Relaxed structures from a DFT study of an adlayer of Cp on N/Ti-terminated TiN(100)

They can include metastable forms and reference structures, such as a clean host or a free molecule. Learned potentials proposed many of the starting structures, and made any amorphous part.

A slab (C20H20N48Ti48), relaxed in rev-vdW-DF2 with the first 48 atoms held:
136
Lattice="10.7848 0 0 -4.148 9.9552 0 0 0 25" pbc="T T F"
N 0.01 0 6
Ti 2.084 0.415 6
N 4.158 0.83 6
Ti 6.232 1.244 6
N 8.306 1.659 6
Ti -0.405 2.074 6
N 1.669 2.489 6
Ti 3.743 2.904 6
N 5.817 3.318 6
Ti 7.891 3.733 6
N -0.82 4.148 6
Ti 1.254 4.563 6
N 3.328 4.978 6
Ti 5.402 5.392 6
N 7.476 5.807 6
Ti -1.234 6.222 6
N 0.84 6.637 6
Ti 2.914 7.052 6
N 4.988 7.466 6
Ti 7.062 7.881 6
N -1.649 8.296 6
Ti 0.425 8.711 6
N 2.499 9.126 6
Ti 4.573 9.54 6
Ti 0.01 0 8.115
N 2.084 0.415 8.115
Ti 4.158 0.83 8.115
N 6.232 1.244 8.115
Ti 8.306 1.659 8.115
N -0.405 2.074 8.115
Ti 1.669 2.489 8.115
N 3.743 2.904 8.115
Ti 5.817 3.318 8.115
N 7.891 3.733 8.115
Ti -0.82 4.148 8.115
N 1.254 4.563 8.115
Ti 3.328 4.978 8.115
N 5.402 5.392 8.115
Ti 7.476 5.807 8.115
N -1.234 6.222 8.115
Ti 0.84 6.637 8.115
N 2.914 7.052 8.115
Ti 4.988 7.466 8.115
N 7.062 7.881 8.115
Ti -1.649 8.296 8.115
N 0.425 8.711 8.115
Ti 2.499 9.126 8.115
N 4.573 9.54 8.115
Ti 2.086 0.4 10.239
Ti 6.226 1.269 10.247
Ti -0.411 2.066 10.235
Ti 3.764 2.902 10.247
Ti 7.879 3.73 10.238
Ti 1.258 4.568 10.183
N 3.331 4.973 10.246
Ti 5.406 5.372 10.223
Ti -1.245 6.242 10.247
N 0.834 6.636 10.246
Ti 2.905 7.04 10.221
N 4.993 7.467 10.244
Ti 7.088 7.884 10.248
Ti 0.404 8.705 10.224
N 2.497 9.131 10.244
Ti 4.586 9.562 10.181
N 0.016 -0.001 10.26
N 4.158 0.827 10.277
N 8.303 1.666 10.258
N 1.676 2.484 10.262
N 5.82 3.32 10.275
N -0.825 4.153 10.262
N 7.474 5.806 10.277
N -1.649 8.299 10.275
N 1.254 4.557 12.199
Ti 4.975 7.493 12.244
Ti 2.529 9.127 12.25
N 4.566 9.533 12.2
Ti 10.773 0.004 12.319
Ti 8.317 1.643 12.323
N -0.394 2.089 12.332
Ti 1.669 2.507 12.283
Ti -0.801 4.153 12.282
Ti 3.302 4.987 12.297
N 5.355 5.414 12.276
Ti 0.858 6.616 12.298
N 2.924 7.068 12.319
N 0.462 8.673 12.273
N 2.07 0.432 12.361
Ti 4.152 0.817 12.36
N 6.226 1.247 12.374
N 3.75 2.898 12.37
Ti 5.834 3.326 12.378
N 7.915 3.726 12.358
Ti 7.468 5.797 12.367
N -1.242 6.225 12.37
N 7.061 7.879 12.379
Ti -1.651 8.314 12.387
H 6.041 6.268 14.463
H 0.973 9.48 14.508
H 4.9 3.868 14.613
C 9.91 0.172 14.72
C 8.736 0.985 14.7
C 2.518 5.2 14.745
C 6.581 5.368 14.737
C 1.299 5.956 14.733
H -0.889 7.586 14.663
H 0.149 0.538 14.825
H 8.713 2.072 14.813
C 5.962 4.054 14.796
C -1.087 8.654 14.788
C -0.062 9.68 14.754
C 7.622 0.13 14.904
C 2.171 3.834 14.895
C 0.227 5.037 14.876
H 3.515 5.615 14.913
H 1.227 7.033 14.906
C 5.352 8.788 14.934
H 2.866 3.01 15.021
C 0.762 3.731 14.964
H -0.822 5.293 14.995
C 3.941 8.758 15.033
H 6.605 0.47 15.059
H 6.02 7.955 15.127
H 0.195 2.821 15.152
H 3.339 7.886 15.279
C 3.637 0.81 15.525
C 7.704 5.35 15.586
C -2.12 9.153 15.618
H 4.218 1.705 15.748
C 6.736 3.288 15.695
H -2.45 6.208 15.813
H -3.008 8.605 15.92
C 2.355 0.498 16.031
H 6.517 2.275 16.02
C 7.821 4.061 16.145
H 1.74 1.145 16.655
H 8.605 3.727 16.824

A slab (C20H20N48Ti48), relaxed in rev-vdW-DF2 with the first 48 atoms held:
136
Lattice="10.7848 0 0 -4.148 9.9552 0 0 0 25" pbc="T T F"
N 0.01 0 6
Ti 2.084 0.415 6
N 4.158 0.83 6
Ti 6.232 1.244 6
N 8.306 1.659 6
Ti -0.405 2.074 6
N 1.669 2.489 6
Ti 3.743 2.904 6
N 5.817 3.318 6
Ti 7.891 3.733 6
N -0.82 4.148 6
Ti 1.254 4.563 6
N 3.328 4.978 6
Ti 5.402 5.392 6
N 7.476 5.807 6
Ti -1.234 6.222 6
N 0.84 6.637 6
Ti 2.914 7.052 6
N 4.988 7.466 6
Ti 7.062 7.881 6
N -1.649 8.296 6
Ti 0.425 8.711 6
N 2.499 9.126 6
Ti 4.573 9.54 6
Ti 0.01 0 8.115
N 2.084 0.415 8.115
Ti 4.158 0.83 8.115
N 6.232 1.244 8.115
Ti 8.306 1.659 8.115
N -0.405 2.074 8.115
Ti 1.669 2.489 8.115
N 3.743 2.904 8.115
Ti 5.817 3.318 8.115
N 7.891 3.733 8.115
Ti -0.82 4.148 8.115
N 1.254 4.563 8.115
Ti 3.328 4.978 8.115
N 5.402 5.392 8.115
Ti 7.476 5.807 8.115
N -1.234 6.222 8.115
Ti 0.84 6.637 8.115
N 2.914 7.052 8.115
Ti 4.988 7.466 8.115
N 7.062 7.881 8.115
Ti -1.649 8.296 8.115
N 0.425 8.711 8.115
Ti 2.499 9.126 8.115
N 4.573 9.54 8.115
N 0.016 -0.001 10.245
Ti 2.107 0.418 10.246
Ti 6.214 1.242 10.223
N 8.305 1.664 10.245
Ti -0.389 2.091 10.181
Ti 3.746 2.893 10.237
Ti 7.882 3.757 10.248
Ti 1.25 4.555 10.236
Ti 5.425 5.389 10.248
Ti -1.249 6.217 10.239
Ti 2.916 7.056 10.182
N 4.989 7.461 10.246
Ti 7.064 7.859 10.225
Ti 0.416 8.728 10.248
N 2.494 9.127 10.247
Ti 4.568 9.528 10.222
N 4.159 0.833 10.274
N 1.677 2.488 10.256
N 5.817 3.316 10.275
N -0.823 4.152 10.262
N 3.335 4.975 10.261
N 7.478 5.808 10.274
N 0.832 6.64 10.263
N -1.652 8.294 10.276
Ti 8.335 1.656 12.245
N -0.406 2.063 12.2
N 2.905 7.052 12.196
Ti 0.001 0.028 12.258
N 6.27 1.212 12.281
Ti 1.652 2.492 12.324
Ti -0.807 4.128 12.315
N 1.262 4.576 12.334
Ti 3.324 4.998 12.284
Ti 0.855 6.643 12.287
Ti 4.962 7.474 12.297
N 7.012 7.901 12.274
Ti 2.517 9.103 12.294
N 4.583 9.554 12.321
N 2.093 0.407 12.367
Ti 4.16 0.847 12.371
N 3.726 2.923 12.355
Ti 5.809 3.308 12.37
N 7.892 3.729 12.382
N 5.407 5.386 12.368
Ti 7.493 5.809 12.394
N -1.216 6.215 12.361
Ti -1.66 8.282 12.353
N 0.417 8.716 12.369
H 6.789 2.303 14.437
H -3.303 8.629 14.549
H 5.092 0.244 14.567
C 5.75 2.399 14.74
C 0.932 2.588 14.696
C -0.297 3.312 14.747
H 6.504 6.153 14.695
C 4.172 7.561 14.73
C 4.824 1.278 14.802
H 1.931 3.018 14.819
H -0.39 4.395 14.848
C 3.677 6.234 14.85
C 7.564 6.402 14.782
C -2.703 7.757 14.775
C 3.044 8.446 14.761
C 0.622 1.214 14.876
C 2.266 6.29 14.943
C 1.88 7.651 14.898
H 5.208 7.862 14.913
H 3.092 9.525 14.931
H 1.359 0.43 14.999
C 10.008 1.081 15.016
C 9.443 2.38 14.95
H 4.277 5.335 14.966
H 0.869 8.021 15.031
H 1.608 5.442 15.121
H 8.409 2.63 15.172
H 9.473 0.164 15.255
C -1.498 7.766 15.494
C -2.314 5.638 15.562
C 5.293 3.374 15.652
H -0.909 8.654 15.72
C 3.838 1.621 15.752
H 8.332 4.597 15.84
H 5.812 4.301 15.894
C -1.246 6.452 15.959
H 3.022 0.986 16.084
C 4.101 2.914 16.242
H -0.386 6.142 16.55
H 3.495 3.455 16.968

A slab (C25H25N48Ti48), relaxed in rev-vdW-DF2 with the first 48 atoms held:
146
Lattice="10.7848 0 0 -4.148 9.9552 0 0 0 25" pbc="T T F"
N 0.01 0 6
Ti 2.084 0.415 6
N 4.158 0.83 6
Ti 6.232 1.244 6
N 8.306 1.659 6
Ti -0.405 2.074 6
N 1.669 2.489 6
Ti 3.743 2.904 6
N 5.817 3.318 6
Ti 7.891 3.733 6
N -0.82 4.148 6
Ti 1.254 4.563 6
N 3.328 4.978 6
Ti 5.402 5.392 6
N 7.476 5.807 6
Ti -1.234 6.222 6
N 0.84 6.637 6
Ti 2.914 7.052 6
N 4.988 7.466 6
Ti 7.062 7.881 6
N -1.649 8.296 6
Ti 0.425 8.711 6
N 2.499 9.126 6
Ti 4.573 9.54 6
Ti 0.01 0 8.115
N 2.084 0.415 8.115
Ti 4.158 0.83 8.115
N 6.232 1.244 8.115
Ti 8.306 1.659 8.115
N -0.405 2.074 8.115
Ti 1.669 2.489 8.115
N 3.743 2.904 8.115
Ti 5.817 3.318 8.115
N 7.891 3.733 8.115
Ti -0.82 4.148 8.115
N 1.254 4.563 8.115
Ti 3.328 4.978 8.115
N 5.402 5.392 8.115
Ti 7.476 5.807 8.115
N -1.234 6.222 8.115
Ti 0.84 6.637 8.115
N 2.914 7.052 8.115
Ti 4.988 7.466 8.115
N 7.062 7.881 8.115
Ti -1.649 8.296 8.115
N 0.425 8.711 8.115
Ti 2.499 9.126 8.115
N 4.573 9.54 8.115
N 0.015 0.002 10.249
Ti 2.111 0.419 10.233
Ti 6.204 1.263 10.235
Ti -0.404 2.076 10.18
Ti 3.753 2.902 10.239
Ti 7.871 3.728 10.227
Ti 1.274 4.582 10.244
Ti 5.373 5.399 10.226
N 7.478 5.811 10.247
Ti -1.195 6.216 10.216
Ti 7.039 7.888 10.219
N -1.65 8.291 10.246
Ti 0.432 8.7 10.221
Ti 4.571 9.529 10.225
N 4.159 0.824 10.258
N 8.297 1.659 10.256
N 1.672 2.491 10.26
N 5.812 3.326 10.275
N -0.817 4.147 10.255
N 3.329 4.971 10.284
N 0.851 6.635 10.269
Ti 2.915 7.036 10.252
N 4.982 7.469 10.261
N 2.499 9.127 10.261
N -0.421 2.068 12.176
Ti 7.486 5.817 12.233
Ti -1.645 8.278 12.248
Ti 0.018 0.034 12.28
N 6.243 1.262 12.35
Ti 8.328 1.681 12.289
Ti 1.644 2.476 12.305
N 3.724 2.868 12.309
N 7.882 3.75 12.342
Ti -0.816 4.13 12.301
N 5.415 5.429 12.275
N -1.245 6.194 12.311
N 7.083 7.892 12.334
N 0.42 8.704 12.277
Ti 2.495 9.144 12.266
N 4.557 9.557 12.306
N 2.087 0.401 12.357
Ti 4.144 0.797 12.431
Ti 5.818 3.322 12.395
N 1.268 4.562 12.374
Ti 3.342 4.954 12.397
N 2.916 7.054 12.398
Ti 5.004 7.476 12.438
Ti 0.844 6.617 12.457
H 5.446 8.809 14.255
H 4.202 1.776 14.393
H 6.405 4.753 14.475
H 3.967 5.622 14.476
H 1.114 8.048 14.479
H -1.538 7.943 14.603
C 4.367 0.723 14.692
C 0.726 2.213 14.696
C -0.224 3.272 14.714
C 5.579 4.094 14.748
C 4.19 4.568 14.715
C 0.578 7.119 14.704
C 5.286 7.823 14.7
H 6.625 0.755 14.768
C 0.012 0.984 14.793
H 1.804 2.333 14.848
C 9.269 2.701 14.842
H 0.024 4.328 14.834
C 9.41 1.294 14.884
H 0.443 0.007 15.022
H 8.348 3.261 14.99
H 7.423 7.141 14.977
C -0.834 7.216 15.025
H 8.63 0.573 15.122
C 5.696 0.394 15.201
C 6.41 7.184 15.366
H 3.192 8.154 15.454
C 4.177 7.728 15.62
C 3.452 0.229 15.693
H 2.373 0.35 15.681
C 1.135 6.265 15.729
C 3.528 3.932 15.795
C 5.7 3.259 15.891
H 2.194 6.072 15.854
H 2.482 4.061 16.063
C -1.121 6.385 16.097
H 6.616 2.794 16.25
C 1.409 9.68 16.411
C 4.449 3.149 16.511
C 0.113 5.819 16.55
H -2.092 6.235 16.563
C 5.968 6.675 16.574
C 4.588 7.012 16.733
C 0.024 9.574 16.71
H 2.218 9.292 17.028
H 6.551 6.089 17.283
H 4.222 2.533 17.379
H 0.217 5.139 17.397
H 3.966 6.733 17.584
H -0.399 9.074 17.58

A slab (C25H25N48Ti48), relaxed in rev-vdW-DF2 with the first 48 atoms held:
146
Lattice="10.7848 0 0 -4.148 9.9552 0 0 0 25" pbc="T T F"
N 0.01 0 6
Ti 2.084 0.415 6
N 4.158 0.83 6
Ti 6.232 1.244 6
N 8.306 1.659 6
Ti -0.405 2.074 6
N 1.669 2.489 6
Ti 3.743 2.904 6
N 5.817 3.318 6
Ti 7.891 3.733 6
N -0.82 4.148 6
Ti 1.254 4.563 6
N 3.328 4.978 6
Ti 5.402 5.392 6
N 7.476 5.807 6
Ti -1.234 6.222 6
N 0.84 6.637 6
Ti 2.914 7.052 6
N 4.988 7.466 6
Ti 7.062 7.881 6
N -1.649 8.296 6
Ti 0.425 8.711 6
N 2.499 9.126 6
Ti 4.573 9.54 6
Ti 0.01 0 8.115
N 2.084 0.415 8.115
Ti 4.158 0.83 8.115
N 6.232 1.244 8.115
Ti 8.306 1.659 8.115
N -0.405 2.074 8.115
Ti 1.669 2.489 8.115
N 3.743 2.904 8.115
Ti 5.817 3.318 8.115
N 7.891 3.733 8.115
Ti -0.82 4.148 8.115
N 1.254 4.563 8.115
Ti 3.328 4.978 8.115
N 5.402 5.392 8.115
Ti 7.476 5.807 8.115
N -1.234 6.222 8.115
Ti 0.84 6.637 8.115
N 2.914 7.052 8.115
Ti 4.988 7.466 8.115
N 7.062 7.881 8.115
Ti -1.649 8.296 8.115
N 0.425 8.711 8.115
Ti 2.499 9.126 8.115
N 4.573 9.54 8.115
N 0.016 0.002 10.248
Ti 2.112 0.42 10.233
Ti 6.204 1.263 10.235
Ti -0.404 2.077 10.18
Ti 3.755 2.901 10.239
Ti 7.871 3.728 10.227
Ti 1.274 4.582 10.244
Ti 5.374 5.399 10.226
N 7.479 5.811 10.247
Ti -1.194 6.216 10.216
Ti 7.039 7.888 10.218
N -1.649 8.291 10.246
Ti 0.434 8.7 10.221
Ti 4.571 9.529 10.225
N 4.16 0.824 10.258
N 8.298 1.659 10.256
N 1.673 2.491 10.26
N 5.812 3.326 10.275
N -0.816 4.147 10.255
N 3.329 4.971 10.284
N 0.852 6.635 10.268
Ti 2.916 7.037 10.252
N 4.982 7.469 10.261
N 2.5 9.127 10.261
N -0.42 2.068 12.176
Ti 7.487 5.817 12.232
Ti -1.643 8.28 12.246
Ti 0.019 0.035 12.279
N 6.244 1.263 12.35
Ti 8.329 1.68 12.289
Ti 1.645 2.476 12.305
N 3.725 2.869 12.31
N 7.883 3.75 12.341
Ti -0.815 4.13 12.301
N 5.416 5.429 12.276
N -1.244 6.196 12.311
N 7.085 7.892 12.333
N 0.421 8.703 12.278
Ti 2.496 9.143 12.267
N 4.558 9.557 12.308
N 2.088 0.401 12.357
Ti 4.145 0.799 12.431
Ti 5.82 3.322 12.4
N 1.269 4.563 12.373
Ti 3.344 4.955 12.39
N 2.918 7.054 12.398
Ti 5.006 7.476 12.44
Ti 0.845 6.616 12.458
H 5.473 8.807 14.259
H 4.215 1.776 14.394
H 6.421 4.748 14.477
H 3.977 5.605 14.472
H 1.116 8.037 14.476
H -1.536 7.913 14.611
C 4.375 0.721 14.689
C 0.733 2.222 14.696
C -0.22 3.279 14.711
C 5.598 4.082 14.746
C 4.211 4.558 14.729
C 0.586 7.104 14.704
C 5.303 7.819 14.698
H 6.633 0.741 14.767
C 0.024 0.992 14.795
H 1.811 2.347 14.85
C 9.275 2.703 14.839
H 0.024 4.335 14.83
C 9.421 1.296 14.885
H 0.459 0.016 15.024
H 8.352 3.259 14.985
H 7.435 7.122 14.985
C -0.823 7.197 15.038
H 8.643 0.572 15.124
C 5.702 0.383 15.198
C 6.42 7.174 15.369
H 3.208 8.164 15.445
C 4.19 7.733 15.615
C 3.457 0.229 15.688
H 2.379 0.355 15.677
C 1.156 6.257 15.728
C 3.556 3.924 15.811
H 2.217 6.068 15.843
C 5.728 3.246 15.89
H 2.513 4.054 16.088
C -1.097 6.373 16.117
H 6.646 2.779 16.242
C 1.411 9.665 16.405
C 4.483 3.139 16.52
C 0.144 5.812 16.561
H -2.064 6.223 16.592
C 5.972 6.672 16.578
C 4.593 7.018 16.731
C 0.025 9.565 16.704
H 2.217 9.27 17.022
H 6.549 6.084 17.29
H 4.261 2.523 17.389
H 0.258 5.138 17.41
H 3.966 6.746 17.58
H -0.402 9.065 17.571

A slab (C25H25N48Ti48), relaxed in rev-vdW-DF2 with the first 48 atoms held:
146
Lattice="10.7848 0 0 -4.148 9.9552 0 0 0 25" pbc="T T F"
N 0.01 0 6
Ti 2.084 0.415 6
N 4.158 0.83 6
Ti 6.232 1.244 6
N 8.306 1.659 6
Ti -0.405 2.074 6
N 1.669 2.489 6
Ti 3.743 2.904 6
N 5.817 3.318 6
Ti 7.891 3.733 6
N -0.82 4.148 6
Ti 1.254 4.563 6
N 3.328 4.978 6
Ti 5.402 5.392 6
N 7.476 5.807 6
Ti -1.234 6.222 6
N 0.84 6.637 6
Ti 2.914 7.052 6
N 4.988 7.466 6
Ti 7.062 7.881 6
N -1.649 8.296 6
Ti 0.425 8.711 6
N 2.499 9.126 6
Ti 4.573 9.54 6
Ti 0.01 0 8.115
N 2.084 0.415 8.115
Ti 4.158 0.83 8.115
N 6.232 1.244 8.115
Ti 8.306 1.659 8.115
N -0.405 2.074 8.115
Ti 1.669 2.489 8.115
N 3.743 2.904 8.115
Ti 5.817 3.318 8.115
N 7.891 3.733 8.115
Ti -0.82 4.148 8.115
N 1.254 4.563 8.115
Ti 3.328 4.978 8.115
N 5.402 5.392 8.115
Ti 7.476 5.807 8.115
N -1.234 6.222 8.115
Ti 0.84 6.637 8.115
N 2.914 7.052 8.115
Ti 4.988 7.466 8.115
N 7.062 7.881 8.115
Ti -1.649 8.296 8.115
N 0.425 8.711 8.115
Ti 2.499 9.126 8.115
N 4.573 9.54 8.115
N 0.015 0.002 10.248
Ti 2.111 0.42 10.232
Ti 6.204 1.262 10.236
Ti -0.405 2.077 10.18
Ti 3.754 2.901 10.239
Ti 7.87 3.727 10.227
Ti 1.274 4.582 10.244
Ti 5.373 5.399 10.227
N 7.478 5.81 10.247
Ti -1.195 6.216 10.216
Ti 7.038 7.888 10.218
N -1.65 8.291 10.245
Ti 0.434 8.699 10.222
Ti 4.57 9.528 10.226
N 4.159 0.823 10.257
N 8.297 1.659 10.257
N 1.672 2.491 10.26
N 5.812 3.326 10.274
N -0.817 4.147 10.255
N 3.329 4.971 10.285
N 0.851 6.635 10.268
Ti 2.915 7.036 10.253
N 4.982 7.469 10.261
N 2.499 9.126 10.262
N -0.421 2.068 12.176
Ti 7.486 5.816 12.232
Ti -1.645 8.281 12.243
Ti 0.017 0.035 12.279
Ti 8.328 1.68 12.29
Ti 1.643 2.476 12.304
N 3.724 2.867 12.31
N 7.882 3.75 12.34
Ti -0.816 4.129 12.302
N 5.415 5.428 12.276
N -1.246 6.196 12.31
N 7.084 7.892 12.334
N 0.419 8.7 12.279
Ti 2.495 9.142 12.268
N 4.557 9.556 12.309
N 2.086 0.401 12.355
Ti 4.143 0.797 12.429
N 6.243 1.261 12.352
Ti 5.819 3.321 12.399
N 1.268 4.561 12.373
Ti 3.343 4.954 12.394
N 2.917 7.052 12.4
Ti 5.005 7.475 12.441
Ti 0.843 6.614 12.46
H 5.479 8.803 14.26
H 4.197 1.759 14.396
H 6.421 4.741 14.476
H 3.981 5.608 14.479
H 1.089 8.009 14.477
H -1.561 7.834 14.62
C 4.353 0.701 14.685
C 0.722 2.218 14.698
C -0.224 3.281 14.711
C 5.596 4.077 14.742
C 4.21 4.556 14.725
C 0.576 7.068 14.712
C 5.301 7.818 14.702
H 6.61 0.72 14.78
C 0.005 0.992 14.795
C 9.267 2.714 14.836
H 0.028 4.336 14.83
C 9.403 1.306 14.88
H 1.801 2.335 14.853
H 0.432 0.014 15.026
H 8.348 3.277 14.981
H 7.427 7.103 14.998
H 8.62 0.587 15.118
C -0.832 7.142 15.056
C 5.676 0.359 15.201
C 6.41 7.165 15.378
H 3.205 8.179 15.439
C 4.184 7.741 15.615
C 3.426 0.202 15.673
H 2.349 0.328 15.652
C 1.167 6.241 15.742
C 3.552 3.915 15.801
C 5.722 3.232 15.879
H 2.231 6.071 15.852
H 2.508 4.046 16.077
C -1.085 6.326 16.147
H 6.638 2.76 16.228
C 1.375 9.634 16.404
C 4.475 3.122 16.506
C 0.168 5.79 16.588
H -2.047 6.165 16.628
C 5.954 6.668 16.585
C 4.577 7.024 16.733
C -0.014 9.533 16.691
H 2.175 9.234 17.024
H 6.525 6.076 17.3
H 4.25 2.499 17.369
H 0.299 5.125 17.442
H 3.945 6.758 17.58
H -0.447 9.028 17.552

A slab (C25H25N48Ti48), relaxed in rev-vdW-DF2 with the first 48 atoms held:
146
Lattice="10.7848 0 0 -4.148 9.9552 0 0 0 25" pbc="T T F"
N 0.01 0 6
Ti 2.084 0.415 6
N 4.158 0.83 6
Ti 6.232 1.244 6
N 8.306 1.659 6
Ti -0.405 2.074 6
N 1.669 2.489 6
Ti 3.743 2.904 6
N 5.817 3.318 6
Ti 7.891 3.733 6
N -0.82 4.148 6
Ti 1.254 4.563 6
N 3.328 4.978 6
Ti 5.402 5.392 6
N 7.476 5.807 6
Ti -1.234 6.222 6
N 0.84 6.637 6
Ti 2.914 7.052 6
N 4.988 7.466 6
Ti 7.062 7.881 6
N -1.649 8.296 6
Ti 0.425 8.711 6
N 2.499 9.126 6
Ti 4.573 9.54 6
Ti 0.01 0 8.115
N 2.084 0.415 8.115
Ti 4.158 0.83 8.115
N 6.232 1.244 8.115
Ti 8.306 1.659 8.115
N -0.405 2.074 8.115
Ti 1.669 2.489 8.115
N 3.743 2.904 8.115
Ti 5.817 3.318 8.115
N 7.891 3.733 8.115
Ti -0.82 4.148 8.115
N 1.254 4.563 8.115
Ti 3.328 4.978 8.115
N 5.402 5.392 8.115
Ti 7.476 5.807 8.115
N -1.234 6.222 8.115
Ti 0.84 6.637 8.115
N 2.914 7.052 8.115
Ti 4.988 7.466 8.115
N 7.062 7.881 8.115
Ti -1.649 8.296 8.115
N 0.425 8.711 8.115
Ti 2.499 9.126 8.115
N 4.573 9.54 8.115
N 0.015 0.002 10.248
Ti 2.111 0.42 10.233
Ti 6.204 1.262 10.236
Ti -0.405 2.077 10.18
Ti 3.754 2.901 10.239
Ti 7.87 3.728 10.227
Ti 1.273 4.582 10.244
Ti 5.373 5.399 10.226
N 7.478 5.811 10.247
Ti -1.195 6.216 10.216
Ti 7.038 7.888 10.218
N -1.65 8.291 10.246
Ti 0.433 8.7 10.222
Ti 4.57 9.528 10.225
N 4.159 0.823 10.258
N 8.297 1.659 10.256
N 1.672 2.491 10.26
N 5.812 3.326 10.275
N -0.817 4.147 10.255
N 3.328 4.971 10.284
N 0.851 6.635 10.268
Ti 2.915 7.036 10.253
N 4.982 7.469 10.261
N 2.499 9.127 10.262
N -0.422 2.068 12.176
Ti 7.486 5.817 12.232
Ti -1.645 8.28 12.245
Ti 0.017 0.035 12.279
Ti 8.327 1.68 12.29
Ti 1.643 2.476 12.304
N 3.724 2.868 12.31
N 7.881 3.75 12.341
Ti -0.817 4.129 12.302
N 5.415 5.428 12.276
N -1.246 6.196 12.31
N 7.083 7.892 12.334
N 0.419 8.702 12.279
Ti 2.494 9.143 12.267
N 4.557 9.556 12.308
N 2.086 0.401 12.356
Ti 4.143 0.798 12.43
N 6.243 1.262 12.352
Ti 5.819 3.321 12.398
N 1.268 4.562 12.373
Ti 3.342 4.954 12.393
N 2.916 7.053 12.399
Ti 5.004 7.476 12.441
Ti 0.843 6.615 12.459
H 5.469 8.807 14.259
H 4.199 1.767 14.395
H 6.416 4.745 14.477
H 3.976 5.611 14.477
H 1.097 8.023 14.477
H -1.553 7.874 14.614
C 4.356 0.71 14.688
C 0.719 2.221 14.698
C -0.23 3.281 14.711
C 5.591 4.082 14.745
C 4.204 4.561 14.724
C 0.575 7.086 14.708
C 5.295 7.821 14.701
H 6.613 0.728 14.779
C 0.005 0.993 14.795
C 9.262 2.711 14.836
H 0.018 4.337 14.831
C 9.403 1.303 14.88
H 1.797 2.342 14.853
H 0.436 0.016 15.025
H 8.341 3.27 14.982
H 7.425 7.116 14.993
C -0.834 7.17 15.046
H 8.622 0.581 15.119
C 5.679 0.37 15.203
C 6.409 7.173 15.375
H 3.2 8.173 15.442
C 4.18 7.739 15.616
C 3.431 0.215 15.679
H 2.353 0.342 15.66
C 1.154 6.25 15.738
C 3.545 3.922 15.802
C 5.715 3.24 15.885
H 2.217 6.07 15.852
H 2.501 4.053 16.076
C -1.099 6.35 16.132
H 6.631 2.77 16.236
C 1.38 9.648 16.407
C 4.468 3.132 16.51
C 0.147 5.802 16.576
H -2.064 6.195 16.608
C 5.957 6.672 16.582
C 4.578 7.023 16.733
C -0.007 9.549 16.697
H 2.182 9.25 17.028
H 6.531 6.082 17.296
H 4.243 2.512 17.375
H 0.269 5.134 17.428
H 3.949 6.752 17.58
H -0.439 9.046 17.561
